Relaxed structures from a DFT study of Ge on Si's site at the double Shockley stacking fault (6,2) on (0001) in SiC (P63mc); 4H polytype

They can include metastable forms, forms that only their symmetry keeps from distorting, and reference structures, such as a clean host or a free molecule. Many lattices were held, and may come from another functional. Learned potentials proposed many of the starting structures, and made any amorphous part.

A periodic cell with the fault and a point defect at one site (144 C, 1 Ge and 143 Si atoms), relaxed in r2SCAN:
288
Lattice="9.2277 -5.3276 0 0 10.6552 0 -1.538 0.8879 30.1994" pbc="T T T"
Si 4.614 -2.665 0.008
Si 7.689 -2.665 0.008
Si 0 -0.001 0.008
Si 3.076 -0.001 0.008
Si 6.151 -0.001 0.008
Si 1.538 2.663 0.007
Si 4.613 2.663 0.008
Si 7.69 2.663 0.008
Si 0 5.327 0.008
Si 3.076 5.327 0.008
Si 6.152 5.327 0.008
Si 1.538 7.991 0.008
C 4.614 -2.665 1.893
C 7.69 -2.665 1.893
C 0.001 -0.001 1.894
C 3.077 -0.001 1.893
C 6.152 -0.001 1.893
C 1.539 2.663 1.893
C 4.614 2.663 1.894
C 7.69 2.663 1.893
C 0.001 5.326 1.893
C 3.076 5.326 1.893
C 6.152 5.326 1.893
C 1.539 7.99 1.893
Si 7.69 -4.441 2.525
Si 3.077 -1.777 2.525
Si 6.152 -1.777 2.525
Si 1.539 0.887 2.525
Si 4.614 0.887 2.525
Si 7.69 0.887 2.525
Si 0.001 3.551 2.525
Si 3.076 3.551 2.525
Si 6.152 3.551 2.525
Si 1.539 6.214 2.525
Si 4.614 6.214 2.525
Si 0.001 8.878 2.525
C 7.691 -4.441 4.417
C 3.077 -1.777 4.416
C 6.153 -1.777 4.417
C 1.539 0.887 4.417
C 4.615 0.886 4.417
C 7.691 0.887 4.416
C 0.001 3.551 4.417
C 3.077 3.55 4.417
C 6.153 3.551 4.416
C 1.539 6.214 4.417
C 4.615 6.214 4.417
C 0.001 8.878 4.417
Si 4.615 -2.665 5.041
Si 7.691 -2.665 5.041
Si 0.001 -0.001 5.041
Si 3.077 -0.001 5.041
Si 6.153 -0.001 5.041
Si 1.539 2.663 5.041
Si 4.615 2.662 5.041
Si 7.69 2.663 5.041
Si 0.001 5.327 5.041
Si 3.076 5.327 5.041
Si 6.152 5.326 5.041
Si 1.539 7.99 5.041
C 4.614 -2.665 6.926
C 7.69 -2.665 6.927
C 0.001 -0.001 6.927
C 3.077 -0.001 6.927
C 6.153 -0.001 6.926
C 1.539 2.663 6.927
C 4.615 2.663 6.926
C 7.69 2.663 6.926
C 0.001 5.327 6.927
C 3.076 5.327 6.926
C 6.152 5.327 6.927
C 1.539 7.991 6.926
Si 6.153 -3.553 7.558
Si 1.539 -0.889 7.558
Si 4.616 -0.889 7.557
Si 7.691 -0.889 7.558
Si 0.001 1.775 7.558
Si 3.077 1.775 7.558
Si 6.153 1.775 7.559
Si 1.539 4.439 7.558
Si 4.614 4.438 7.557
Si 7.69 4.439 7.558
Si 0.001 7.104 7.557
Si 3.076 7.103 7.558
C 4.617 -0.89 9.448
C 4.612 4.438 9.449
C 0.001 7.106 9.449
C 6.153 -3.553 9.45
C 1.539 -0.888 9.45
C 7.691 -0.888 9.45
C 0.001 1.775 9.451
C 3.077 1.775 9.45
C 6.152 1.775 9.451
C 1.538 4.439 9.45
C 7.69 4.44 9.45
C 3.076 7.103 9.451
Si 4.615 -2.665 10.076
Si 7.691 -2.665 10.076
Si 0.001 -0.001 10.076
Si 3.08 -0.003 10.072
Si 6.154 -0.001 10.076
Si 1.539 2.663 10.075
Si 4.614 2.663 10.076
Si 7.69 2.664 10.076
Si 0.001 5.331 10.072
Si 3.076 5.326 10.076
Si 6.149 5.325 10.072
Si 1.539 7.992 10.076
C 4.616 -2.666 11.963
C 7.691 -2.665 11.964
C 0.001 0 11.964
C 3.084 -0.004 11.955
C 6.155 -0.001 11.963
C 1.538 2.663 11.963
C 4.613 2.662 11.963
C 7.69 2.665 11.963
C 0.001 5.335 11.955
C 3.075 5.327 11.963
C 6.146 5.323 11.955
C 1.539 7.993 11.963
Si 3.079 -1.778 12.59
Si 6.154 -1.777 12.591
Si 1.549 0.882 12.579
Si 4.617 0.886 12.59
Si 7.691 0.891 12.59
Si 0.001 3.563 12.58
Si 3.076 3.551 12.591
Si 6.15 3.55 12.59
Si 1.539 6.218 12.59
Si 4.612 6.214 12.59
Si 7.681 6.21 12.58
Si 0.001 8.88 12.591
C 6.155 -1.777 14.48
C 1.596 0.855 14.455
C 4.624 0.884 14.479
C 7.689 0.897 14.479
C 6.145 3.545 14.479
C 0.001 3.617 14.456
C 3.075 3.55 14.48
C 1.541 6.225 14.479
C 4.606 6.212 14.479
C 7.634 6.182 14.456
C 0.001 8.881 14.48
C 3.084 8.873 14.478
Si 4.617 -0.89 15.107
Si 7.686 -0.874 15.105
Ge 0.001 1.775 15.108
Si 3.092 1.773 15.105
Si 6.153 1.776 15.106
Si 4.612 4.438 15.107
Si 7.681 4.428 15.105
Si 1.544 4.454 15.105
Si 0.001 7.106 15.107
Si 3.077 7.103 15.106
Si 6.138 7.1 15.105
Si 1.548 9.756 15.105
C 6.153 -3.552 16.995
C 1.538 -0.888 16.995
C 4.615 -0.888 16.996
C 7.691 -0.889 16.995
C 3.077 1.776 16.995
C 6.153 1.776 16.996
C 1.539 4.439 16.995
C 4.615 4.439 16.995
C 7.691 4.439 16.995
C 0.001 7.103 16.995
C 3.077 7.103 16.996
C 0.001 1.775 17.066
Si 4.614 -2.664 17.623
Si 7.684 -2.661 17.637
Si 3.077 0 17.623
Si 6.152 0 17.623
Si 1.545 2.667 17.637
Si 4.615 2.664 17.623
Si 7.691 2.663 17.623
Si 0.001 5.327 17.623
Si 3.077 5.327 17.623
Si 6.153 5.327 17.623
Si 1.539 7.991 17.623
Si 0.001 10.648 17.637
C 4.614 -2.664 19.511
C 7.686 -2.661 19.521
C 3.076 0 19.511
C 6.151 0 19.511
C 1.543 2.666 19.521
C 4.615 2.664 19.511
C 7.69 2.663 19.511
C 0 5.327 19.511
C 3.077 5.327 19.511
C 6.152 5.327 19.511
C 1.538 7.99 19.511
C 0 10.65 19.521
Si 7.689 -4.44 20.141
Si 3.075 -1.776 20.137
Si 6.149 -1.774 20.142
Si 1.539 0.887 20.141
Si 4.614 0.888 20.137
Si 7.69 0.887 20.137
Si 0 3.552 20.141
Si 3.079 3.553 20.142
Si 6.153 3.551 20.137
Si 1.538 6.215 20.137
Si 4.614 6.216 20.137
Si 0 8.876 20.142
C 7.689 -4.44 22.027
C 3.075 -1.776 22.024
C 6.149 -1.774 22.028
C 1.538 0.888 22.027
C 4.613 0.888 22.024
C 7.689 0.888 22.024
C -0.001 3.553 22.027
C 3.077 3.553 22.027
C 6.151 3.552 22.024
C 1.537 6.215 22.024
C 4.613 6.216 22.024
C -0.001 8.878 22.028
Si 6.15 -3.551 22.657
Si 1.537 -0.888 22.657
Si 4.612 -0.887 22.657
Si 7.689 -0.887 22.657
Si -0.001 1.776 22.657
Si 3.075 1.776 22.657
Si 6.151 1.776 22.655
Si 1.538 4.44 22.657
Si 4.614 4.44 22.657
Si 7.689 4.439 22.657
Si -0.001 7.103 22.657
Si 3.075 7.104 22.655
C 6.151 -3.551 24.549
C 1.537 -0.888 24.549
C 4.612 -0.888 24.549
C 7.689 -0.888 24.549
C -0.001 1.776 24.549
C 3.075 1.776 24.549
C 6.151 1.776 24.548
C 1.537 4.44 24.549
C 4.613 4.44 24.549
C 7.689 4.44 24.549
C -0.001 7.103 24.549
C 3.075 7.104 24.548
Si 7.689 -4.44 25.173
Si 3.075 -1.776 25.173
Si 6.151 -1.776 25.173
Si 1.537 0.888 25.173
Si 4.613 0.888 25.173
Si 7.689 0.888 25.173
Si -0.001 3.552 25.173
Si 3.075 3.552 25.173
Si 6.151 3.552 25.173
Si 1.537 6.216 25.173
Si 4.613 6.216 25.173
Si -0.001 8.879 25.173
C 7.689 -4.44 27.059
C 3.075 -1.776 27.059
C 6.151 -1.776 27.059
C 1.537 0.888 27.059
C 4.613 0.888 27.059
C 7.689 0.888 27.059
C -0.001 3.552 27.059
C 3.075 3.552 27.059
C 6.151 3.551 27.059
C 1.537 6.215 27.059
C 4.613 6.215 27.059
C -0.001 8.879 27.059
Si 4.613 -2.664 27.691
Si 7.689 -2.664 27.691
Si -0.001 0 27.691
Si 3.075 0 27.691
Si 6.151 0 27.691
Si 1.537 2.664 27.69
Si 4.613 2.664 27.691
Si 7.689 2.664 27.691
Si -0.001 5.327 27.69
Si 3.075 5.327 27.691
Si 6.151 5.327 27.691
Si 1.537 7.991 27.691
C 4.613 -2.665 29.583
C 7.689 -2.665 29.583
C 0 -0.001 29.583
C 3.075 -0.001 29.583
C 6.151 -0.001 29.583
C 1.538 2.663 29.583
C 4.613 2.663 29.583
C 7.689 2.663 29.583
C 0 5.327 29.583
C 3.076 5.327 29.583
C 6.151 5.327 29.583
C 1.538 7.991 29.583

A periodic cell with the fault and a point defect at one site (144 C, 1 Ge and 143 Si atoms), relaxed in r2SCAN:
288
Lattice="9.2277 -5.3276 0 0 10.6552 0 -1.538 0.8879 30.1994" pbc="T T T"
Si 4.615 -2.664 0.008
Si 7.691 -2.664 0.008
Si 0.001 0 0.008
Si 3.077 0 0.008
Si 6.153 0 0.008
Si 1.539 2.664 0.008
Si 4.615 2.664 0.008
Si 7.691 2.664 0.008
Si 0.001 5.328 0.008
Si 3.077 5.328 0.008
Si 6.153 5.328 0.008
Si 1.539 7.992 0.008
C 4.616 -2.665 1.894
C 7.692 -2.664 1.894
C 0.002 -0.001 1.894
C 3.078 -0.001 1.894
C 6.154 -0.001 1.894
C 1.54 2.663 1.894
C 4.616 2.663 1.894
C 7.692 2.663 1.894
C 0.002 5.327 1.894
C 3.078 5.327 1.894
C 6.154 5.327 1.894
C 1.54 7.991 1.894
Si 7.692 -4.44 2.525
Si 3.078 -1.777 2.526
Si 6.154 -1.777 2.526
Si 1.54 0.887 2.525
Si 4.616 0.887 2.525
Si 7.692 0.887 2.525
Si 0.002 3.551 2.525
Si 3.078 3.551 2.526
Si 6.154 3.551 2.525
Si 1.54 6.215 2.525
Si 4.616 6.215 2.526
Si 0.002 8.879 2.526
C 7.692 -4.441 4.417
C 3.078 -1.777 4.417
C 6.154 -1.777 4.418
C 1.54 0.887 4.417
C 4.616 0.887 4.417
C 7.692 0.887 4.417
C 0.002 3.551 4.417
C 3.078 3.551 4.418
C 6.154 3.551 4.417
C 1.54 6.215 4.417
C 4.616 6.214 4.417
C 0.002 8.878 4.417
Si 4.616 -2.665 5.042
Si 7.692 -2.665 5.042
Si 0.002 -0.001 5.042
Si 3.078 -0.001 5.042
Si 6.154 -0.001 5.042
Si 1.54 2.663 5.042
Si 4.616 2.663 5.042
Si 7.692 2.663 5.042
Si 0.002 5.327 5.042
Si 3.078 5.327 5.042
Si 6.154 5.327 5.042
Si 1.54 7.991 5.042
C 4.615 -2.665 6.927
C 7.691 -2.665 6.927
C 0.001 -0.001 6.927
C 3.077 -0.001 6.927
C 6.153 -0.001 6.928
C 1.539 2.663 6.927
C 4.615 2.663 6.927
C 7.691 2.663 6.927
C 0.001 5.327 6.927
C 3.077 5.327 6.927
C 6.153 5.327 6.927
C 1.539 7.99 6.927
Si 6.153 -3.553 7.559
Si 1.539 -0.889 7.558
Si 4.615 -0.889 7.559
Si 7.691 -0.889 7.558
Si 0.001 1.775 7.559
Si 3.077 1.775 7.559
Si 6.153 1.775 7.559
Si 1.539 4.439 7.559
Si 4.615 4.439 7.558
Si 7.691 4.439 7.559
Si 0.001 7.103 7.559
Si 3.077 7.103 7.559
C 1.538 -0.888 9.45
C 6.152 -3.553 9.451
C 4.615 -0.889 9.451
C 7.691 -0.889 9.45
C 0.001 1.775 9.451
C 3.076 1.775 9.451
C 6.152 1.775 9.451
C 1.538 4.439 9.451
C 4.614 4.438 9.45
C 7.69 4.439 9.451
C 0 7.103 9.451
C 3.076 7.102 9.451
Si 4.614 -2.665 10.076
Si 7.691 -2.665 10.076
Si 0.001 -0.001 10.076
Si 3.076 -0.001 10.075
Si 6.153 -0.002 10.075
Si 1.538 2.663 10.076
Si 4.614 2.663 10.076
Si 7.69 2.663 10.076
Si 0.001 5.327 10.076
Si 3.076 5.326 10.076
Si 6.151 5.326 10.075
Si 1.538 7.991 10.075
C 4.614 -2.665 11.963
C 7.69 -2.665 11.962
C 3.077 -0.001 11.962
C 6.154 -0.003 11.961
C 1.538 2.663 11.963
C 4.614 2.662 11.962
C 7.69 2.662 11.964
C 0.001 5.327 11.962
C 3.076 5.327 11.962
C 6.15 5.325 11.961
C 1.538 7.993 11.961
C 0 10.654 11.962
Si 3.076 -1.776 12.59
Si 6.153 -1.778 12.59
Si 1.538 0.887 12.589
Si 4.617 0.885 12.586
Si 7.691 0.886 12.59
Si 6.151 3.55 12.59
Si 0 3.551 12.589
Si 3.076 3.551 12.589
Si 1.538 6.218 12.586
Si 4.613 6.214 12.59
Si 7.687 6.212 12.586
Si 0 8.879 12.59
C 3.077 -1.775 14.478
C 6.154 -1.779 14.478
C 1.538 0.888 14.478
C 4.621 0.883 14.47
C 7.692 0.886 14.478
C 6.15 3.549 14.478
C 0.001 3.55 14.478
C 3.075 3.55 14.478
C 1.538 6.222 14.47
C 4.612 6.214 14.478
C 7.683 6.21 14.47
C 0 8.88 14.478
Si 1.538 -0.888 15.105
Si 4.617 -0.891 15.104
Si 7.691 -0.89 15.105
Si -0.01 1.769 15.093
Si 3.086 1.769 15.094
Si 6.155 1.773 15.104
Si 1.538 4.45 15.094
Si 4.613 4.438 15.105
Si 7.687 4.437 15.104
Si 0 7.105 15.104
Si 3.076 7.105 15.104
Si 6.15 7.101 15.104
C 1.538 -0.886 16.994
C 4.622 -0.896 16.993
C 7.692 -0.89 16.994
C -0.057 1.742 16.969
C 3.133 1.741 16.969
C 6.162 1.771 16.993
C 4.612 4.437 16.994
C 7.682 4.432 16.993
C 1.538 4.505 16.969
C -0.001 7.112 16.993
C 3.078 7.112 16.993
C 6.143 7.099 16.993
Si 4.614 -2.665 17.62
Si 7.675 -2.668 17.619
Si 3.086 -0.013 17.619
Si 6.155 -0.003 17.621
Ge 1.538 2.663 17.619
Si 4.629 2.66 17.619
Si 7.69 2.663 17.62
Si -0.005 5.341 17.619
Si 3.081 5.34 17.619
Si 6.149 5.325 17.621
Si 1.538 7.993 17.621
Si -0.01 10.643 17.619
C 4.614 -2.664 19.509
C 7.69 -2.664 19.509
C 0 0 19.509
C 3.075 -0.001 19.509
C 6.152 0 19.509
C 4.613 2.663 19.509
C 7.69 2.663 19.509
C 0 5.327 19.508
C 3.076 5.327 19.509
C 6.152 5.327 19.509
C 1.538 7.991 19.509
C 1.538 2.663 19.579
Si 7.69 -4.44 20.136
Si 6.151 -1.776 20.136
Si 4.613 0.887 20.136
Si 7.689 0.888 20.136
Si 3.082 3.555 20.15
Si 6.152 3.552 20.136
Si 1.538 6.215 20.136
Si 4.614 6.215 20.136
Si 0 8.878 20.136
Si 3.075 8.878 20.136
Si 1.538 0.88 20.15
Si -0.006 3.555 20.15
C 7.689 -4.439 22.023
C 6.151 -1.775 22.023
C 1.537 0.883 22.033
C 4.613 0.888 22.023
C 7.688 0.888 22.023
C -0.005 3.554 22.033
C 3.079 3.554 22.033
C 6.151 3.552 22.023
C 1.537 6.215 22.023
C 4.614 6.216 22.023
C -0.001 8.879 22.023
C 3.075 8.879 22.023
Si 6.151 -3.551 22.655
Si 4.612 -0.888 22.655
Si 7.686 -0.886 22.66
Si -0.002 1.776 22.658
Si 3.076 1.775 22.658
Si 6.151 1.777 22.655
Si 1.537 4.441 22.658
Si 4.616 4.441 22.66
Si 7.689 4.44 22.655
Si -0.001 7.103 22.655
Si 3.076 7.103 22.655
Si 1.537 9.764 22.66
C 6.152 -3.551 24.548
C 4.613 -0.888 24.548
C 6.151 1.777 24.548
C 7.69 4.44 24.548
C -0.001 7.104 24.548
C 3.076 7.104 24.548
C 7.688 -0.886 24.551
C -0.001 1.776 24.55
C 3.076 1.776 24.55
C 1.538 4.441 24.55
C 4.615 4.441 24.551
C 1.538 9.766 24.551
Si 7.689 -4.439 25.173
Si 3.076 -1.776 25.174
Si 6.151 -1.775 25.173
Si 1.538 0.888 25.174
Si 4.614 0.888 25.173
Si 7.689 0.889 25.173
Si -0.001 3.553 25.174
Si 3.076 3.552 25.174
Si 6.152 3.552 25.174
Si 1.538 6.216 25.173
Si 4.614 6.217 25.173
Si -0.001 8.879 25.174
C 7.69 -4.439 27.059
C 3.076 -1.775 27.06
C 6.152 -1.776 27.059
C 1.538 0.888 27.06
C 4.614 0.888 27.059
C 7.69 0.889 27.06
C 0 3.552 27.06
C 3.076 3.552 27.06
C 6.152 3.552 27.06
C 1.538 6.216 27.059
C 4.614 6.216 27.06
C 0 8.88 27.06
Si 4.614 -2.663 27.692
Si 7.69 -2.663 27.691
Si 0 0 27.691
Si 3.076 0 27.691
Si 6.152 0 27.691
Si 1.538 2.664 27.691
Si 4.614 2.664 27.691
Si 7.69 2.664 27.691
Si 0 5.328 27.691
Si 3.076 5.328 27.691
Si 6.152 5.328 27.691
Si 1.538 7.992 27.691
C 4.615 -2.664 29.584
C 7.691 -2.664 29.583
C 0.001 0 29.583
C 3.077 0 29.583
C 6.153 0 29.583
C 1.539 2.664 29.583
C 4.615 2.664 29.583
C 7.691 2.664 29.583
C 0.001 5.328 29.583
C 3.077 5.328 29.583
C 6.153 5.328 29.583
C 1.539 7.992 29.583

A periodic cell with the fault and a point defect at one site (144 C, 1 Ge and 143 Si atoms), relaxed in r2SCAN:
288
Lattice="9.2277 -5.3276 0 0 10.6552 0 -1.538 0.8879 30.1994" pbc="T T T"
Si 4.613 -2.664 0.007
Si 7.689 -2.664 0.007
Si 0 -0.001 0.007
Si 3.075 -0.001 0.007
Si 6.151 -0.001 0.007
Si 1.538 2.663 0.007
Si 4.613 2.663 0.007
Si 7.689 2.663 0.007
Si 0 5.327 0.007
Si 3.075 5.327 0.007
Si 6.151 5.327 0.007
Si 1.538 7.991 0.007
C 4.614 -2.665 1.893
C 7.69 -2.665 1.893
C 0.001 -0.001 1.893
C 3.076 -0.001 1.893
C 6.152 -0.001 1.892
C 1.538 2.663 1.893
C 4.614 2.663 1.893
C 7.69 2.663 1.893
C 0.001 5.327 1.893
C 3.076 5.326 1.893
C 6.152 5.327 1.893
C 1.538 7.99 1.893
Si 7.69 -4.441 2.524
Si 3.076 -1.777 2.524
Si 6.152 -1.777 2.524
Si 1.538 0.887 2.525
Si 4.614 0.887 2.524
Si 7.69 0.887 2.523
Si 0.001 3.551 2.524
Si 3.076 3.551 2.524
Si 6.152 3.551 2.524
Si 1.538 6.215 2.524
Si 4.614 6.215 2.523
Si 0.001 8.878 2.524
C 7.69 -4.441 4.416
C 3.077 -1.777 4.416
C 6.153 -1.777 4.416
C 1.539 0.887 4.417
C 4.615 0.887 4.416
C 7.691 0.887 4.414
C 0.001 3.551 4.416
C 3.077 3.551 4.416
C 6.153 3.551 4.416
C 1.539 6.215 4.416
C 4.615 6.215 4.414
C 0.001 8.878 4.416
Si 4.615 -2.665 5.039
Si 7.69 -2.665 5.041
Si 0.001 -0.001 5.041
Si 3.077 -0.001 5.041
Si 6.153 -0.001 5.04
Si 1.539 2.663 5.041
Si 4.615 2.663 5.041
Si 7.69 2.662 5.04
Si 0 5.327 5.039
Si 3.077 5.327 5.04
Si 6.152 5.327 5.039
Si 1.539 7.991 5.041
C 7.69 -2.665 6.927
C 3.077 -0.001 6.927
C 6.154 -0.001 6.925
C 1.538 2.664 6.927
C 4.614 2.663 6.927
C 7.69 2.662 6.925
C 0 5.328 6.924
C 3.077 5.328 6.925
C 6.151 5.327 6.924
C 1.538 7.991 6.927
C 4.615 7.99 6.925
C 0 10.654 6.927
Si 6.153 -3.553 7.558
Si 1.538 -0.888 7.558
Si 4.617 -0.89 7.554
Si 7.691 -0.889 7.558
Si 0 1.775 7.558
Si 3.076 1.776 7.558
Si 6.152 1.775 7.558
Si 1.538 4.443 7.554
Si 4.613 4.439 7.558
Si 7.687 4.437 7.554
Si 0 7.104 7.558
Si 3.077 7.104 7.558
C 4.621 -0.892 9.443
C 1.538 4.448 9.443
C 7.683 4.435 9.443
C 1.538 -0.887 9.452
C 7.692 -0.889 9.451
C 0.001 1.775 9.452
C 3.075 1.775 9.452
C 6.151 1.774 9.451
C 4.612 4.439 9.451
C -0.001 7.105 9.451
C 3.077 7.105 9.451
C 6.153 7.101 9.451
Si 4.617 -2.665 10.076
Si 7.691 -2.665 10.077
Si 3.086 -0.006 10.066
Si 6.155 -0.002 10.076
Si 1.538 2.675 10.065
Si 4.613 2.663 10.077
Si 7.687 2.662 10.076
Si 0 5.33 10.076
Si 3.076 5.33 10.076
Si 6.15 5.326 10.076
Si 1.538 7.992 10.077
Si -0.01 10.649 10.066
C 3.133 -0.033 11.941
C 1.538 2.729 11.941
C -0.056 10.622 11.941
C 7.692 -2.665 11.965
C 6.161 -0.003 11.964
C 4.612 2.662 11.965
C 7.683 2.657 11.964
C -0.001 5.337 11.964
C 3.078 5.337 11.964
C 6.143 5.324 11.964
C 1.538 7.994 11.965
C 4.621 7.985 11.964
Si 6.155 -1.778 12.593
Ge 1.539 0.888 12.593
Si 4.629 0.885 12.591
Si 7.69 0.888 12.592
Si 6.15 3.55 12.593
Si -0.005 3.566 12.591
Si 3.081 3.566 12.591
Si 1.539 6.218 12.593
Si 4.614 6.215 12.592
Si 7.675 6.213 12.591
Si -0.009 8.868 12.591
Si 3.086 8.868 12.591
C 7.69 -4.44 14.481
C 3.076 -1.776 14.481
C 6.152 -1.776 14.481
C 4.614 0.888 14.481
C 7.69 0.887 14.482
C 0 3.551 14.481
C 3.076 3.551 14.481
C 6.152 3.551 14.481
C 1.538 6.215 14.481
C 4.614 6.215 14.482
C 0.001 8.879 14.481
C 1.539 0.888 14.552
Si 6.152 -3.552 15.109
Si 4.614 -0.888 15.108
Si 7.69 -0.888 15.109
Si -0.006 1.779 15.123
Si 3.082 1.779 15.123
Si 6.152 1.776 15.109
Si 1.538 4.439 15.108
Si 4.615 4.439 15.109
Si 7.69 4.439 15.108
Si 0.001 7.103 15.109
Si 3.076 7.103 15.109
Si 1.538 9.76 15.123
C 6.152 -3.552 16.997
C 4.614 -0.888 16.997
C 7.69 -0.888 16.997
C -0.004 1.778 17.007
C 3.081 1.778 17.007
C 6.153 1.776 16.997
C 1.538 4.439 16.997
C 4.615 4.439 16.997
C 7.691 4.439 16.997
C 0.001 7.103 16.997
C 3.076 7.102 16.997
C 1.538 9.762 17.007
Si 4.614 -2.664 17.624
Si 7.687 -2.663 17.628
Si 0 -0.001 17.627
Si 3.077 -0.001 17.627
Si 6.152 0 17.624
Si 1.538 2.664 17.627
Si 4.617 2.665 17.629
Si 7.691 2.663 17.624
Si 0 5.327 17.624
Si 3.077 5.327 17.624
Si 6.153 5.328 17.624
Si 1.538 7.988 17.628
C 4.613 -2.664 19.511
C 7.688 -2.663 19.514
C -0.001 0 19.514
C 3.076 0 19.514
C 6.151 0 19.511
C 1.538 2.664 19.514
C 4.615 2.664 19.515
C 7.69 2.664 19.511
C 0 5.327 19.511
C 3.076 5.327 19.511
C 6.152 5.327 19.511
C 1.538 7.989 19.514
Si 7.689 -4.439 20.139
Si 6.15 -1.775 20.139
Si 1.537 0.888 20.139
Si 4.614 0.888 20.139
Si 7.689 0.888 20.137
Si -0.001 3.552 20.139
Si 3.076 3.552 20.139
Si 6.152 3.552 20.139
Si 1.537 6.214 20.139
Si 4.613 6.215 20.137
Si 0 8.879 20.139
Si 3.075 8.879 20.139
C 7.688 -4.44 22.025
C 3.075 -1.776 22.025
C 6.15 -1.775 22.025
C 1.537 0.888 22.025
C 4.613 0.888 22.025
C 7.689 0.888 22.024
C -0.001 3.552 22.025
C 3.075 3.552 22.025
C 6.151 3.552 22.025
C 1.537 6.215 22.025
C 4.612 6.216 22.024
C -0.001 8.879 22.025
Si 6.15 -3.551 22.655
Si 1.537 -0.888 22.656
Si 4.612 -0.888 22.656
Si 7.688 -0.888 22.655
Si -0.001 1.776 22.656
Si 3.075 1.776 22.656
Si 6.151 1.776 22.656
Si 1.537 4.44 22.656
Si 4.613 4.44 22.655
Si 7.689 4.44 22.656
Si -0.001 7.103 22.655
Si 3.075 7.103 22.656
C 6.15 -3.552 24.548
C 1.537 -0.888 24.548
C 4.612 -0.888 24.548
C 7.688 -0.888 24.548
C -0.001 1.776 24.548
C 3.075 1.776 24.548
C 6.15 1.776 24.548
C 1.537 4.44 24.548
C 4.613 4.44 24.548
C 7.688 4.44 24.548
C -0.001 7.103 24.548
C 3.075 7.104 24.548
Si 7.689 -4.44 25.172
Si 3.075 -1.776 25.172
Si 6.151 -1.776 25.172
Si 1.537 0.888 25.172
Si 4.613 0.888 25.172
Si 7.689 0.888 25.172
Si -0.001 3.552 25.172
Si 3.075 3.552 25.172
Si 6.151 3.552 25.172
Si 1.537 6.215 25.172
Si 4.613 6.215 25.172
Si -0.001 8.879 25.172
C 7.689 -4.44 27.058
C 3.075 -1.776 27.058
C 6.151 -1.776 27.058
C 1.537 0.888 27.058
C 4.613 0.888 27.058
C 7.689 0.888 27.058
C -0.001 3.552 27.058
C 3.075 3.552 27.058
C 6.151 3.552 27.058
C 1.537 6.215 27.058
C 4.613 6.215 27.058
C -0.001 8.879 27.058
Si 4.613 -2.664 27.69
Si 7.689 -2.664 27.69
Si -0.001 0 27.69
Si 3.075 0 27.69
Si 6.151 0 27.69
Si 1.537 2.664 27.69
Si 4.613 2.664 27.69
Si 7.689 2.664 27.69
Si -0.001 5.327 27.69
Si 3.075 5.327 27.69
Si 6.151 5.327 27.69
Si 1.537 7.991 27.69
C 4.613 -2.664 29.582
C 7.689 -2.664 29.582
C 0 -0.001 29.582
C 3.075 -0.001 29.582
C 6.151 -0.001 29.582
C 1.537 2.663 29.582
C 4.613 2.663 29.582
C 7.689 2.663 29.582
C 0 5.327 29.582
C 3.076 5.327 29.582
C 6.151 5.327 29.582
C 1.537 7.991 29.582
